Relaxed structures: amorphous B43Si32Zn25 oxide

A learned potential made each cell by melting and quenching, and DFT then relaxed it at 0 K.

A cell of the glass, with its volume free (B18O63Si13Zn10), relaxed in r2SCAN+rVV10:
104
Lattice="11.1102 0 0 0 11.1102 0 0 0 11.1102" pbc="T T T"
B 6.604 2.325 0.011
O 1.02 8.206 0.11
Si 3.859 6.231 0.153
O 9.719 10.169 0.313
O 6.194 1.085 0.446
B 4.043 8.859 0.404
O 0.066 6.022 0.482
Zn 8.726 8.575 0.492
O 3.112 2.698 0.62
B 0.197 7.342 0.698
O 4.99 9.813 0.751
O 6.755 3.328 0.918
O 0.004 0.753 0.979
O 3.197 5.055 1.012
O 4.208 7.62 1.043
B 3.667 3.735 1.227
O 7.374 7.441 1.269
B 10.552 10.671 1.287
O 0.402 3.574 1.379
O 10.436 7.876 1.705
Si 11.008 5.035 1.788
B 6.062 3.758 2.048
O 4.723 3.667 2.13
O 9.484 5.027 2.35
Zn 0.113 2.007 2.402
Zn 6.161 8.424 2.439
O 10.843 10.073 2.514
Zn 7.888 6.083 2.595
B 11.026 8.739 2.65
O 0.929 5.667 2.909
O 6.831 4.349 3.017
Zn 8.489 3.497 3.194
O 6.483 9.998 3.313
O 9.542 2.001 3.408
O 0.691 8.22 3.636
O 6.726 7.103 3.851
Si 1.122 6.71 4.105
O 2.739 1.63 4.339
O 4.954 0.756 4.402
O 0.485 2.284 4.431
O 2.66 6.747 4.645
Si 6.252 10.876 4.601
B 3.654 0.663 4.724
B 10.07 2.267 4.712
O 8.903 6.985 4.735
O 7.568 0.696 4.926
B 7.548 7.286 4.894
B 1.621 1.924 5.06
O 9.561 3.562 5.212
B 8.772 0.297 5.425
O 0.226 6.253 5.366
O 3.104 10.702 5.401
O 9.79 1.218 5.672
O 9.039 10.109 5.751
Si 3.448 6.724 6.046
Si 9.932 6.747 5.994
O 5.954 10.04 5.981
O 7.17 7.68 6.146
O 4.249 5.31 6.202
O 4.525 7.886 6.215
O 1.676 1.883 6.473
O 4.197 2.857 6.486
Si 5.923 8.582 6.637
O 2.057 8.997 6.613
B 2.876 10.093 6.582
Si 9.385 3.952 6.791
B 3.872 4.166 6.762
O 9.348 5.565 6.922
O 10.239 8.061 6.858
Si 9.794 9.605 7.128
O 2.387 6.822 7.349
Si 2.876 2.426 7.423
O 8.063 3.32 7.508
Zn 10.745 1.269 7.56
O 10.682 3.335 7.588
O 10.985 10.516 7.642
O 2.814 4.074 7.743
B 1.948 8.147 7.683
O 3.533 10.431 7.737
O 8.58 9.595 8.198
O 6.082 8.638 8.253
B 3.834 0.251 8.668
O 3.198 1.488 8.657
O 8.941 1.141 8.798
Zn 1.839 5.538 8.851
O 1.537 8.407 8.913
Si 8.334 2.627 8.984
B 10.835 3.37 9.143
Si 7.442 8.971 9.091
O 0.338 2.026 9.473
O 4.792 0.045 9.575
O 0.683 4.326 9.581
O 9.488 3.529 9.715
O 6.944 2.569 9.82
O 8.058 7.676 9.854
Zn 10.205 0.636 10.19
O 2.704 6.73 10.185
B 2.072 8.122 10.224
O 7.034 10.013 10.29
O 5.186 5.741 10.519
O 3.11 9.08 10.586
Zn 6.772 6.589 10.703
Si 5.74 10.841 10.815
Zn 1.466 2.971 10.87

A cell of the glass, with its volume free (B16O60Si13Zn10), relaxed in r2SCAN+rVV10:
99
Lattice="10.6599 0 0 0 10.6599 0 0 0 10.6599" pbc="T T T"
O 10.03 0.649 0.077
O 5.822 4.655 0.072
O 3.404 5.844 0.125
O 1.308 2.089 0.227
O 2.008 8.975 0.16
O 7.892 3.453 0.345
B 0.915 8.202 0.478
B 2.402 2.871 0.611
O 7.794 10.009 0.73
O 7.123 7.028 0.814
O 10.274 5.505 0.897
Si 0.148 1.377 1.289
B 3.323 6.559 1.313
Zn 4.48 9.17 1.415
O 0.118 8.498 1.519
O 6.015 0.709 1.633
O 9.851 2.573 1.847
Si 8.467 3.373 1.794
O 4.236 7.344 1.829
O 2.44 3.288 1.896
O 2.034 6.377 1.855
B 7.056 10.397 1.908
B 4.819 1.005 2.226
B 10.125 5.261 2.192
Si 7.23 7.691 2.305
O 0.802 0.514 2.395
O 6.416 9.105 2.393
O 3.887 0.025 2.478
O 4.509 2.325 2.497
O 8.828 4.83 2.554
O 8.801 7.894 2.671
B 10.131 8.164 2.665
O 7.975 0.282 2.934
B 3.231 2.683 2.902
B 1.732 5.592 2.895
O 7.402 2.924 2.981
O 0.419 5.244 3.151
O 6.665 6.69 3.487
Zn 2.18 0.335 3.666
O 2.7 5.24 3.796
O 0.166 7.996 3.841
Si 7.693 1.534 3.872
Zn 7.362 4.889 3.902
O 2.69 2.365 4.071
O 2.54 9.06 4.409
O 6.423 1.327 4.834
O 8.976 1.987 4.755
Si 1.296 8.201 4.959
Zn 5.806 6.98 5.203
Si 2.578 5.43 5.391
O 6.38 5.005 5.539
Zn 4.004 9.511 5.537
O 1.401 0.588 5.579
O 1.863 6.842 5.671
B 5.161 4.464 5.838
O 4.072 0.697 5.876
O 4.128 5.409 5.891
Si 5.385 1.583 6.038
Zn 2.489 2.163 6.042
O 4.879 3.15 6.022
O 1.73 4.255 6.113
Si 9.413 1.896 6.304
O 0.57 8.865 6.277
B 0.347 4.081 6.393
O 10.075 5.006 6.434
O 5.15 8.274 6.367
O 0.124 2.719 6.608
O 9.679 0.35 6.695
Si 0.564 10.463 6.685
O 8.28 2.546 7.241
O 6.047 1.22 7.459
O 2.691 2.461 8.105
O 9.634 7.382 8.065
Zn 9.365 5.377 8.165
Zn 0.845 7.876 8.178
Zn 4.728 8.208 8.232
O 1.134 10.453 8.186
Si 7.207 1.955 8.313
O 3.992 4.473 8.599
O 2.691 8.136 8.595
B 8.841 8.225 8.76
B 3.314 3.322 8.934
O 6.58 3.212 9.047
O 7.507 7.922 8.987
Zn 1.454 1.329 9.107
O 7.891 0.872 9.252
O 0.25 5.032 9.318
O 5.425 6.612 9.268
O 9.355 9.351 9.317
O 7.761 5.325 9.452
B 2.949 8.762 9.799
Si 4.6 5.291 9.887
Si 6.974 6.696 9.902
O 4.239 9.151 10.019
B 6.992 4.072 10.087
O 0.63 7.185 10.236
Si 8.707 10.547 10.215
O 3.337 3.118 10.33
B 0.207 5.846 10.355

A cell of the glass, with its volume free (B18O63Si13Zn10), relaxed in r2SCAN+rVV10:
104
Lattice="11.1294 0 0 0 11.1294 0 0 0 11.1294" pbc="T T T"
O 4.704 9.331 0.159
O 7.484 6.017 0.264
B 5.082 1.817 0.38
Si 1.968 7.097 0.381
B 8.26 7.16 0.417
B 5.151 4.208 0.566
O 1.231 8.486 0.696
O 4.391 5.243 0.884
Zn 1.426 10.491 0.947
O 8.276 10.624 0.862
O 5.302 0.633 0.991
O 5.187 2.971 1.115
O 9.171 7.138 1.417
Si 4.602 10.366 1.431
Zn 10.68 8.318 1.642
O 2.598 6.541 1.783
O 3.072 10.586 1.915
O 10.71 10.414 2.039
B 3.569 5.396 2.055
O 8.649 3.893 2.183
Si 9.182 11.038 2.163
O 9.081 1.506 2.354
O 2.844 4.187 2.352
Zn 8.509 5.69 2.704
O 5.36 9.716 2.728
B 9.222 2.835 2.759
O 4.416 5.766 3.166
B 1.988 3.888 3.315
Zn 6.983 8.977 3.428
O 8.615 10.113 3.416
Zn 1.549 6.929 3.497
O 11.072 7.817 3.473
O 7.294 7.002 3.566
O 0.956 4.815 3.68
O 10.069 3.012 3.876
O 1.97 2.734 4.018
Zn 3.929 10.491 3.959
Zn 10.396 9.447 4.076
O 4.203 1.193 4.286
B 4.235 6.506 4.272
B 6.53 6.254 4.432
Si 10.795 4.26 4.55
O 9.853 5.62 4.704
O 3.025 6.967 4.719
O 2.182 9.738 4.707
O 6.931 4.991 4.751
Si 2.985 1.893 4.999
O 5.37 6.8 5.008
B 1.495 10.731 5.294
O 6.884 9.312 5.526
O 0.122 10.465 5.563
O 1.915 0.821 5.665
O 9.216 8.068 5.672
O 4.563 9.7 5.783
Zn 5.985 4.036 5.93
Zn 3.132 8.467 5.926
Si 9.968 6.65 5.966
O 0.057 3.905 6.065
O 3.431 2.92 6.165
B 5.777 9.81 6.283
O 0.397 6.959 6.372
Si 8.242 9.119 6.428
O 8.974 10.539 6.567
O 10.355 1.539 6.873
Si 10.46 11.081 6.885
Si 10.823 2.986 7.345
O 9.216 6.053 7.262
B 4.042 2.688 7.443
O 5.43 3.232 7.432
O 6.095 10.373 7.506
O 2.595 7.65 7.688
Si 1.214 6.758 7.766
O 7.755 8.726 7.923
O 3.965 1.377 7.989
O 9.558 3.629 8.136
O 1.58 5.232 8.053
O 1.043 2.947 8.236
B 1.994 3.933 8.241
O 0.046 10.516 8.186
O 3.3 3.653 8.44
O 4.819 6.322 8.389
B 6.995 9.82 8.375
Si 9.092 5.111 8.565
Zn 5.033 4.532 8.824
Si 3.812 7.4 8.9
O 0.331 7.228 9.035
O 4.495 8.846 8.997
O 7.576 5.16 9.108
B 4.214 1.062 9.273
O 7.239 10.382 9.584
B 11.051 10.513 9.6
O 9.971 5.576 9.836
O 3.88 10.966 9.78
B 11.11 6.289 10.007
B 4.377 9.742 10.027
O 9.873 9.887 10.029
O 4.761 1.975 10.168
O 2.986 7.097 10.256
B 7.06 5.246 10.381
O 0.839 11.033 10.377
O 5.987 4.406 10.553
Si 8.388 9.807 10.607
O 7.995 8.239 10.778
O 0.741 6.067 11.1

A cell of the glass, with its volume free (B16O58Si12Zn10), relaxed in r2SCAN+rVV10:
96
Lattice="10.6667 0 0 0 10.6667 0 0 0 10.6667" pbc="T T T"
Zn 1.742 0.738 0.094
Si 2.779 8.481 0.164
B 6.571 1.164 0.28
B 10.421 3.926 0.754
O 0.399 5.158 0.84
O 2.619 2.159 0.973
O 6.834 2.197 1.116
Si 8.561 7.41 1.062
O 8.094 5.863 1.22
O 7.312 8.387 1.31
O 1.233 10.26 1.498
O 9.452 3.629 1.667
O 3.058 8.054 1.774
O 4.773 3.743 2.039
B 3.959 6.996 2.11
B 2.194 2.418 2.181
O 3.396 5.761 2.228
O 9.683 7.723 2.215
Si 8.455 4.728 2.328
Si 6.102 2.917 2.39
Zn 1.458 5.351 2.42
O 5.235 7.281 2.358
Si 6.351 8.425 2.621
B 1.313 0.141 2.697
O 2.439 3.681 2.797
B 3.798 4.38 2.811
O 5.862 9.941 2.81
O 7.197 3.984 2.949
O 1.437 1.529 2.993
O 5.836 1.805 3.518
O 9.238 5.496 3.528
Si 9.951 6.946 3.604
Zn 2.182 8.403 3.732
O 0.898 6.681 3.761
O 7.129 7.907 3.937
O 1.261 10.045 3.86
Si 6.212 0.312 4.055
O 4.14 4.555 4.215
O 7.821 0.249 4.404
O 9.464 7.738 4.948
O 3.417 7.839 5.034
Zn 0.57 0.764 5.075
O 10.663 3.041 5.172
B 3.507 4.067 5.277
O 5.255 10.604 5.272
Si 7.847 7.97 5.377
O 2.088 4.249 5.466
B 1.331 3.059 5.563
B 8.342 10.612 5.742
B 9.704 3.84 5.818
Zn 1.057 6.017 5.794
O 9.807 10.528 5.876
O 1.872 1.904 5.984
O 8.462 3.311 6.084
O 10.032 5.13 6.092
O 4.161 3.327 6.23
O 7.793 9.327 6.211
O 7.398 6.747 6.287
B 2.891 7.913 6.264
O 1.473 7.795 6.415
B 7.637 2.338 6.535
Zn 10.491 8.883 6.563
O 7.783 0.994 6.685
B 5.418 3.699 6.658
Zn 5.527 0.686 6.905
O 6.299 2.663 6.89
O 5.651 4.985 6.87
O 3.64 8.007 7.424
Si 6.765 5.949 7.558
Zn 2.642 2.052 7.863
Zn 9.521 5.859 7.876
O 0.056 3.339 7.989
O 9.718 7.873 8.02
O 4.147 0.926 8.27
B 1.132 4.253 8.323
O 2.379 3.85 8.412
O 7.873 5.213 8.411
O 0.705 5.563 8.453
O 5.906 6.964 8.469
Si 4.672 7.942 8.651
O 5.328 9.433 8.888
O 1.145 1.136 8.981
O 9.136 1.501 9.133
Si 10.588 2.181 9.123
B 9.364 8.468 9.184
O 9.229 9.815 9.28
Si 4.509 0.001 9.549
B 8.626 0.322 9.614
O 3.899 7.569 10.047
Zn 0.719 6.463 10.102
O 9.224 7.594 10.269
O 7.524 0.351 10.394
O 1.313 8.163 10.367
O 3.228 10.016 10.355
O 0.109 3.001 10.513
O 5.273 0.871 10.65

A cell of the glass, with its volume free (B18O63Si13Zn10), relaxed in r2SCAN+rVV10:
104
Lattice="10.9057 0 0 0 10.9057 0 0 0 10.9057" pbc="T T T"
O 7.325 3.317 0.015
B 8.684 3.484 0.046
O 8.726 0.876 0.09
B 9.484 7.103 0.578
O 2.539 8.096 0.866
O 2.893 0.406 0.992
O 3.053 5.165 0.98
B 6.566 3.424 1.15
O 10.583 7.679 1.129
O 9.345 3.606 1.266
Si 6.964 6.241 1.28
O 8.578 6.386 1.334
O 2.787 2.745 1.428
Si 8.875 0.434 1.637
Zn 3.422 9.546 1.565
O 6.533 4.724 1.712
B 3.145 1.493 1.772
O 5.898 2.426 1.752
O 10.411 0 1.905
O 7.631 10.337 1.982
Si 2.976 4.168 2.244
Zn 6.082 0.61 2.41
B 9.332 2.924 2.442
O 8.609 1.744 2.555
O 6.347 7.065 2.565
Si 10.869 7.897 2.712
O 4.959 9.745 2.824
O 3.797 1.339 3.004
Zn 6.924 8.855 2.952
O 0.937 9.175 3.079
O 4.31 4.344 3.17
O 1.816 4.312 3.349
O 9.37 8.3 3.317
Si 0.341 10.676 3.277
O 0.401 6.562 3.45
O 1.503 0.897 3.547
O 10.024 3.353 3.513
Zn 5.22 2.74 3.735
Zn 5.577 5.662 3.654
Zn 10.093 5.17 4.031
B 2.919 0.837 4.1
B 4.418 9.757 4.135
O 6.203 0.909 4.338
Zn 0.962 2.83 4.321
O 3.301 10.431 4.471
O 10.205 10.885 4.483
Zn 1.761 5.793 4.726
O 6.899 3.084 4.75
O 8.614 6.199 4.782
Si 8.939 7.775 4.804
B 7.147 1.732 4.907
O 7.534 8.663 4.947
O 5.003 8.897 5.035
O 2.939 1.885 5.137
O 5.832 5.422 5.539
O 8.199 1.246 5.638
O 0.454 4.508 5.58
O 2.145 7.336 5.665
Si 9.721 0.807 5.791
Zn 7.62 4.615 5.763
O 10.069 8.273 5.832
O 10.713 2.095 5.992
Si 6.275 8.76 6.022
B 5.304 6.365 6.388
B 3.333 1.818 6.469
B 3.052 7.424 6.626
Si 10.522 3.647 6.69
O 4.002 6.384 6.722
O 9.008 4.052 6.825
O 6.158 7.373 6.82
O 3.741 0.655 7.014
O 6.5 9.948 7.044
O 9.928 10.687 7.017
O 3.289 2.998 7.2
Si 10.289 9.116 7.2
O 3.156 8.507 7.509
O 0.849 8.998 7.836
B 2.174 9.316 8.006
O 0.421 3.562 8.082
O 9.186 8.456 8.17
B 3.726 0.428 8.432
B 3.305 2.943 8.585
Si 6.302 10.131 8.644
O 2.51 10.442 8.761
O 4.908 10.789 8.995
O 7.549 0.144 9.11
O 3.395 1.698 9.179
O 3.247 4.066 9.357
O 6.516 8.707 9.443
B 9.149 8.451 9.523
Si 0.096 3.41 9.672
O 9.394 3.668 9.827
O 2.749 6.614 9.875
B 8.485 10.821 10.056
O 0.467 1.976 10.236
O 9.22 7.26 10.16
B 5.745 7.873 10.201
Zn 1.886 0.832 10.251
O 9.13 9.621 10.251
O 0.913 4.648 10.386
Si 2.465 5.091 10.352
O 4.451 8.189 10.436
B 3.21 7.6 10.728
O 6.331 6.776 10.81

A cell of the glass, with its volume free (B18O63Si13Zn10), relaxed in r2SCAN+rVV10:
104
Lattice="11.0609 0 0 0 11.0609 0 0 0 11.0609" pbc="T T T"
O 8.683 1.44 0.013
O 6.031 8.725 0.027
Si 7.639 8.586 0.117
Si 9.411 11.055 0.107
O 3.385 8.355 0.213
O 6.202 0.698 0.316
Zn 6.47 5.127 0.292
O 1.388 1.661 0.395
B 3.995 2.782 0.538
Si 4.832 7.713 0.48
O 6.934 3.273 0.638
O 10.072 5.031 0.574
O 3.534 3.991 0.948
B 5.087 0.603 1.094
B 0.775 2.387 1.357
O 4.5 1.901 1.454
B 2.431 4.42 1.601
O 4.544 10.586 1.607
O 8.009 8.287 1.671
O 9.871 10.797 1.661
O 1.305 3.621 1.751
O 7.528 5.694 1.849
O 10.643 2.144 1.98
O 2.383 5.687 2.068
O 4.91 7.347 2.055
Zn 7.83 3.743 2.314
Zn 10.642 4.616 2.274
Si 7.884 7.035 2.683
Si 9.891 0.904 2.788
Zn 3.285 10.693 2.96
B 1.751 6.355 3.075
O 8.34 1.26 3.189
Zn 5.116 2.288 3.318
O 9.32 3.972 3.538
O 9.296 6.961 3.492
O 6.425 3.638 3.628
O 0.532 5.877 3.57
Si 5.158 7.225 3.644
O 2.253 7.471 3.568
O 6.766 7.29 3.848
O 3.674 1.216 3.964
O 10.709 0.588 4.129
O 3.384 3.555 4.176
O 4.548 5.851 4.223
O 6.233 0.909 4.287
B 7.572 0.915 4.336
O 1.454 2.099 4.28
O 2.235 9.944 4.289
O 4.439 8.416 4.495
Si 10.4 6.521 4.568
B 2.848 2.194 4.669
Si 2.811 8.524 4.684
B 9.04 4.362 4.821
B 0.505 1.37 4.906
B 6.646 3.859 4.96
Si 4.162 4.588 5.151
O 9.879 5.265 5.447
O 8.266 0.613 5.488
O 7.908 3.98 5.491
O 10.89 7.714 5.511
Zn 4.739 0.644 5.738
O 5.559 3.992 5.781
O 3.172 2.01 6.055
O 2.337 7.982 6.163
O 0.309 1.413 6.272
O 3.245 5.046 6.407
Si 0.811 8.15 6.747
B 7.869 0.676 6.818
O 4.177 10.271 6.853
O 6.58 1.188 7.075
O 0.667 9.71 7.143
Zn 10.377 11.032 7.136
Zn 1.805 2.11 7.322
Zn 2.473 10.445 7.686
O 8.685 0.273 7.782
Zn 4.677 8.777 7.856
Si 3.384 5.019 8.018
O 0.441 7.226 8.029
O 4.797 2.159 8.123
B 6.122 1.825 8.203
O 5.666 7.383 8.417
O 2.876 3.496 8.537
O 4.85 5.1 8.613
O 2.415 6.122 8.625
O 1.761 0.886 8.871
B 1.102 6.387 8.888
B 3.947 2.719 9.009
B 5.646 6.208 9.099
O 3.065 9.175 9.067
O 6.896 2.141 9.264
O 9.343 5.516 9.442
O 6.989 5.582 9.398
B 8.189 6.202 9.646
O 0.569 5.812 9.999
O 10.724 0.048 10.221
O 8.25 7.431 10.239
Si 1.231 0.447 10.336
O 4.107 2.405 10.314
B 10.345 5.466 10.405
B 2.86 9.262 10.391
O 5.105 6.328 10.709
O 8.393 9.921 10.702
Si 7.155 1.909 10.837
O 2.07 10.27 10.945
